Relaxed structures from a DFT study of the aqueous cleavage of the Ge-Si bond of Ge(SiH3)(OH)2-SiH3 (a cluster model of SiGe) by F⁻; 3 further explicit waters

They can include metastable forms and fragments. Learned potentials proposed many of the starting structures.

The reactants' complex (1 F, 1 Ge, 14 H, 5 O and 2 Si atoms, charge -1, singlet), relaxed in B3LYP-D4 in a continuum of water:
23
pbc="F F F"
O -1.402 -0.757 0.284
Ge -0.729 0.304 -1.026
O 0.701 1.18 -0.295
Si 0.067 -1.078 -2.832
Si -2.384 1.999 -1.405
F 0.527 -2.12 1.385
O 0.418 -0.673 3.528
O 0.182 1.875 2.369
O 2.476 -0.818 0.315
H -0.686 -1.329 0.683
H 1.432 0.532 -0.124
H 0.748 -0.237 -3.848
H -1.085 -1.771 -3.463
H 1.02 -2.088 -2.306
H -1.909 2.929 -2.46
H -2.614 2.747 -0.144
H -3.649 1.358 -1.845
H 0.485 -1.267 2.725
H 1.261 -0.779 3.993
H 0.27 0.998 2.808
H 0.348 1.68 1.419
H 2.771 -1.297 -0.474
H 1.752 -1.386 0.713

The products' complex (1 F, 1 Ge, 14 H, 5 O and 2 Si atoms, charge -1, singlet), relaxed in B3LYP-D4 in a continuum of water:
23
pbc="F F F"
O -0.962 1.18 -2.098
Ge -0.415 0.82 -0.381
O 0.418 2.24 0.4
Si -1.147 -1.156 0.745
Si 1.342 0.926 3.391
F -2.127 1.64 0.2
O 1.246 0.126 -0.997
O -1.233 -1.284 -3.411
O 1.161 -2.237 -2.261
H -1.829 1.615 -2.049
H -0.256 2.789 0.829
H -0.112 -2.221 0.74
H -1.5 -0.828 2.148
H -2.359 -1.66 0.05
H 2.296 2.018 3.085
H 1.69 0.34 4.712
H 1.438 -0.134 2.36
H -0.04 1.456 3.449
H 1.745 0.772 -1.52
H -1.192 -0.392 -2.997
H -0.433 -1.729 -3.054
H 1.033 -2.907 -1.573
H 1.236 -1.373 -1.766

An intermediate (1 F, 1 Ge, 14 H, 5 O and 2 Si atoms, charge -1, singlet), relaxed in B3LYP-D4 in a continuum of water:
23
pbc="F F F"
O 1.116 0.776 -0.468
Ge -0.522 -0.057 -0.372
O -1.399 1.431 0.412
Si -1.529 -0.286 -2.525
Si -0.709 -1.598 1.439
F 0.512 -1.924 -1.209
O 2.741 -1.01 -2.005
O -0.57 2.127 2.877
O 1.996 1.22 2.125
H 1.755 0.26 -1.006
H -1.447 2.193 -0.186
H -0.475 -0.265 -3.571
H -2.489 0.818 -2.81
H -2.271 -1.57 -2.602
H -1.379 -0.995 2.624
H -1.508 -2.775 1.011
H 0.644 -2.051 1.848
H 1.883 -1.48 -1.776
H 2.677 -0.809 -2.95
H -0.918 1.887 1.974
H -1.02 1.52 3.484
H 1.766 1.047 1.183
H 1.148 1.541 2.503

An intermediate (1 F, 1 Ge, 14 H, 5 O and 2 Si atoms, charge -1, singlet), relaxed in B3LYP-D4 in a continuum of water:
23
pbc="F F F"
O 0.19 -0.094 0.814
Ge 0.181 -0.064 -0.97
O -0.912 -1.336 -1.548
Si 2.277 0.065 -2.109
Si 3.19 0.878 1.655
F -0.756 1.462 -1.306
O -1.681 -1.411 2.284
O -3.172 -1.365 -0.06
O -3.415 1.389 -0.441
H 1.111 0.207 1.157
H -1.756 -1.392 -1.015
H 2.002 -0.042 -3.561
H 3.105 -1.065 -1.636
H 2.88 1.373 -1.772
H 3.694 0.762 3.091
H 3.583 2.334 1.426
H 4.4 0.243 0.976
H -1.346 -2.294 2.502
H -2.513 1.513 -0.796
H -2.747 -1.439 0.826
H -3.372 -0.405 -0.16
H -0.937 -0.965 1.808
H -4.006 1.645 -1.166
